Relaxed crystal structures

SbN (P63mc), relaxed in r2SCAN:
{"group": "P6_3mc", "cell": {"a": 3.247, "c": 9.543}, "sites": [["Sb", "2b", "1/3", "2/3", 0], ["N", "2b", "1/3", "2/3", 0.395]]}

SbN (R3m), relaxed in r2SCAN:
{"group": "R3m", "cell": {"a": 3.264, "c": 12.74}, "sites": [["Sb", "3a", 0, 0, 0], ["N", "3a", 0, 0, 0.4118]]}

FeN (P63mc), relaxed in PBEsol:
{"group": "P6_3mc", "cell": {"a": 2.907, "c": 5.002}, "sites": [["Fe", "2b", "1/3", "2/3", 0], ["N", "2b", "1/3", "2/3", 0.3658]]}
